Relaxed crystal structures

CaTi2MoN4 (P63/mmc), relaxed in r2SCAN:
{"group": "P6_3/mmc", "cell": {"a": 3.025, "c": 21.259}, "sites": [["Ca", "2a", 0, 0, 0], ["Mo", "2c", "1/3", "2/3", 0.25], ["Ti", "4f", "2/3", "1/3", 0.1267], ["N", "4f", "1/3", "2/3", 0.0773], ["N", "4e", 0, 0, 0.1891]]}

ThTiN2 (Pnma), relaxed in r2SCAN:
{"group": "Pnma", "cell": {"a": 5.749, "b": 3.381, "c": 10.986}, "sites": [["Th", "4c", 0.0806, 0.25, 0.1405], ["Ti", "4c", 0.422, 0.25, 0.8984], ["N", "4c", 0.1648, 0.25, 0.7526], ["N", "4c", 0.7229, 0.25, 0.0116]]}

ThTiN2 (Pmmn), relaxed in r2SCAN:
{"group": "Pmmn", "origin": 2, "cell": {"a": 3.357, "b": 4.023, "c": 7.982}, "sites": [["Th", "2a", 0.25, 0.25, 0.6637], ["Ti", "2a", 0.25, 0.25, 0.0787], ["N", "2a", 0.25, 0.25, 0.3547], ["N", "2b", 0.25, 0.75, 0.0889]]}

LaPaTi2N4 (Pmmn), relaxed in r2SCAN:
{"group": "Pmmn", "origin": 2, "cell": {"a": 3.336, "b": 4.041, "c": 15.696}, "sites": [["La", "2a", 0.25, 0.25, 0.0838], ["Pa", "2a", 0.25, 0.25, 0.5786], ["Ti", "2a", 0.25, 0.25, 0.7898], ["Ti", "2a", 0.25, 0.25, 0.2938], ["N", "2a", 0.25, 0.25, 0.9163], ["N", "2a", 0.25, 0.25, 0.4329], ["N", "2b", 0.25, 0.75, 0.7807], ["N", "2b", 0.25, 0.75, 0.3057]]}

LaTi3NbN5 (Pmmn), relaxed in PBEsol:
{"group": "Pmmn", "origin": 2, "cell": {"a": 3.11, "b": 4.195, "c": 16.971}, "sites": [["La", "2a", 0.25, 0.25, 0.0758], ["Nb", "2a", 0.25, 0.25, 0.8051], ["Ti", "2a", 0.25, 0.25, 0.2822], ["Ti", "2a", 0.25, 0.25, 0.6285], ["Ti", "2a", 0.25, 0.25, 0.4572], ["N", "2a", 0.25, 0.25, 0.9248], ["N", "2b", 0.25, 0.75, 0.8028], ["N", "2b", 0.25, 0.75, 0.2859], ["N", "2b", 0.25, 0.75, 0.6299], ["N", "2b", 0.25, 0.75, 0.4565]]}

LaTi3TaN5 (Pmmn), relaxed in PBEsol:
{"group": "Pmmn", "origin": 2, "cell": {"a": 3.109, "b": 4.191, "c": 16.984}, "sites": [["La", "2a", 0.25, 0.25, 0.0753], ["Ta", "2a", 0.25, 0.25, 0.8058], ["Ti", "2a", 0.25, 0.25, 0.2837], ["Ti", "2a", 0.25, 0.25, 0.6285], ["Ti", "2a", 0.25, 0.25, 0.4569], ["N", "2a", 0.25, 0.25, 0.9246], ["N", "2b", 0.25, 0.75, 0.8023], ["N", "2b", 0.25, 0.75, 0.2849], ["N", "2b", 0.25, 0.75, 0.6295], ["N", "2b", 0.25, 0.75, 0.4565]]}

YTi3TaN5 (Pmmn), relaxed in PBEsol:
{"group": "Pmmn", "origin": 2, "cell": {"a": 3.067, "b": 4.157, "c": 16.649}, "sites": [["Y", "2a", 0.25, 0.25, 0.0717], ["Ta", "2a", 0.25, 0.25, 0.8132], ["Ti", "2a", 0.25, 0.25, 0.278], ["Ti", "2a", 0.25, 0.25, 0.6322], ["Ti", "2a", 0.25, 0.25, 0.4554], ["N", "2a", 0.25, 0.25, 0.9341], ["N", "2b", 0.25, 0.75, 0.813], ["N", "2b", 0.25, 0.75, 0.2801], ["N", "2b", 0.25, 0.75, 0.6332], ["N", "2b", 0.25, 0.75, 0.4554]]}

LaTi3TaN5 (Pmmn), relaxed in r2SCAN:
{"group": "Pmmn", "origin": 2, "cell": {"a": 3.137, "b": 4.209, "c": 17.142}, "sites": [["La", "2a", 0.25, 0.25, 0.0755], ["Ta", "2a", 0.25, 0.25, 0.8066], ["Ti", "2a", 0.25, 0.25, 0.2844], ["Ti", "2a", 0.25, 0.25, 0.6283], ["Ti", "2a", 0.25, 0.25, 0.4566], ["N", "2a", 0.25, 0.25, 0.9241], ["N", "2b", 0.25, 0.75, 0.8013], ["N", "2b", 0.25, 0.75, 0.2855], ["N", "2b", 0.25, 0.75, 0.6294], ["N", "2b", 0.25, 0.75, 0.4566]]}

LaTi3NbN5 (Pmmn), relaxed in r2SCAN:
{"group": "Pmmn", "origin": 2, "cell": {"a": 3.137, "b": 4.217, "c": 17.134}, "sites": [["La", "2a", 0.25, 0.25, 0.076], ["Nb", "2a", 0.25, 0.25, 0.8057], ["Ti", "2a", 0.25, 0.25, 0.2824], ["Ti", "2a", 0.25, 0.25, 0.6282], ["Ti", "2a", 0.25, 0.25, 0.4572], ["N", "2a", 0.25, 0.25, 0.9245], ["N", "2b", 0.25, 0.75, 0.8019], ["N", "2b", 0.25, 0.75, 0.2866], ["N", "2b", 0.25, 0.75, 0.6297], ["N", "2b", 0.25, 0.75, 0.4566]]}

LaTi3VN5 (Pmmn), relaxed in PBEsol:
{"group": "Pmmn", "origin": 2, "cell": {"a": 3.087, "b": 4.131, "c": 16.617}, "sites": [["La", "2a", 0.25, 0.25, 0.0776], ["V", "2a", 0.25, 0.25, 0.8047], ["Ti", "2a", 0.25, 0.25, 0.2768], ["Ti", "2a", 0.25, 0.25, 0.6333], ["Ti", "2a", 0.25, 0.25, 0.4563], ["N", "2a", 0.25, 0.25, 0.9199], ["N", "2b", 0.25, 0.75, 0.805], ["N", "2b", 0.25, 0.75, 0.2773], ["N", "2b", 0.25, 0.75, 0.6323], ["N", "2b", 0.25, 0.75, 0.4549]]}

LaTi3VN5 (Pmmn), relaxed in r2SCAN:
{"group": "Pmmn", "origin": 2, "cell": {"a": 3.115, "b": 4.17, "c": 16.796}, "sites": [["La", "2a", 0.25, 0.25, 0.0779], ["V", "2a", 0.25, 0.25, 0.805], ["Ti", "2a", 0.25, 0.25, 0.2769], ["Ti", "2a", 0.25, 0.25, 0.6321], ["Ti", "2a", 0.25, 0.25, 0.4567], ["N", "2a", 0.25, 0.25, 0.9209], ["N", "2b", 0.25, 0.75, 0.8036], ["N", "2b", 0.25, 0.75, 0.2789], ["N", "2b", 0.25, 0.75, 0.6322], ["N", "2b", 0.25, 0.75, 0.4554]]}

LaTi3VN5 (Pmmn), no spin, relaxed in r2SCAN:
{"group": "Pmmn", "origin": 2, "cell": {"a": 3.116, "b": 4.153, "c": 16.774}, "sites": [["La", "2a", 0.25, 0.25, 0.078], ["V", "2a", 0.25, 0.25, 0.8048], ["Ti", "2a", 0.25, 0.25, 0.2764], ["Ti", "2a", 0.25, 0.25, 0.6332], ["Ti", "2a", 0.25, 0.25, 0.4565], ["N", "2a", 0.25, 0.25, 0.9197], ["N", "2b", 0.25, 0.75, 0.8041], ["N", "2b", 0.25, 0.75, 0.278], ["N", "2b", 0.25, 0.75, 0.6322], ["N", "2b", 0.25, 0.75, 0.455]]}

LaTi3NbN5 (Pmmn), relaxed in r2SCAN:
{"group": "Pmmn", "origin": 2, "cell": {"a": 3.167, "b": 4.238, "c": 16.953}, "sites": [["La", "2a", 0.25, 0.25, 0.0762], ["Ti", "2a", 0.25, 0.25, 0.8063], ["Nb", "2a", 0.25, 0.25, 0.2807], ["Ti", "2a", 0.25, 0.25, 0.6317], ["Ti", "2a", 0.25, 0.25, 0.4563], ["N", "2a", 0.25, 0.25, 0.923], ["N", "2b", 0.25, 0.75, 0.8055], ["N", "2b", 0.25, 0.75, 0.2791], ["N", "2b", 0.25, 0.75, 0.6273], ["N", "2b", 0.25, 0.75, 0.4559]]}

LaTi3NbN5 (Cmc21), relaxed in r2SCAN:
{"group": "Cmc2_1", "cell": {"a": 3.107, "b": 10.476, "c": 15.407}, "sites": [["La", "4a", 0, 0.3425, 0.25], ["Nb", "4a", 0, 0.6018, 0.1281], ["Ti", "4a", 0, 0.6006, 0.3684], ["Ti", "4a", 0, 0.8447, 0.0461], ["Ti", "4a", 0, 0.8469, 0.4477], ["N", "4a", 0, 0.2289, 0.0811], ["N", "4a", 0, 0.225, 0.4125], ["N", "4a", 0, 0.9622, 0.141], ["N", "4a", 0, 0.9648, 0.3557], ["N", "4a", 0, 0.6561, 0.2483]]}

LaTi3NbN5 (Pmm2), relaxed in r2SCAN:
{"group": "Pmm2", "cell": {"a": 3.164, "b": 4.216, "c": 17.065}, "sites": [["La", "1a", 0, 0, 0], ["La", "1a", 0, 0, 0.414], ["Ti", "1a", 0, 0, 0.2044], ["Ti", "1a", 0, 0, 0.6208], ["Ti", "1a", 0, 0, 0.8001], ["Ti", "1d", 0.5, 0.5, 0.1184], ["Ti", "1d", 0.5, 0.5, 0.7126], ["Ti", "1d", 0.5, 0.5, 0.8822], ["Nb", "1d", 0.5, 0.5, 0.2927], ["Nb", "1d", 0.5, 0.5, 0.535], ["N", "1b", 0, 0.5, 0.1983], ["N", "1b", 0, 0.5, 0.6265], ["N", "1b", 0, 0.5, 0.7989], ["N", "1c", 0.5, 0, 0.1229], ["N", "1c", 0.5, 0, 0.2903], ["N", "1c", 0.5, 0, 0.5377], ["N", "1c", 0.5, 0, 0.7098], ["N", "1c", 0.5, 0, 0.8796], ["N", "1d", 0.5, 0.5, 0.0018], ["N", "1d", 0.5, 0.5, 0.4129]]}
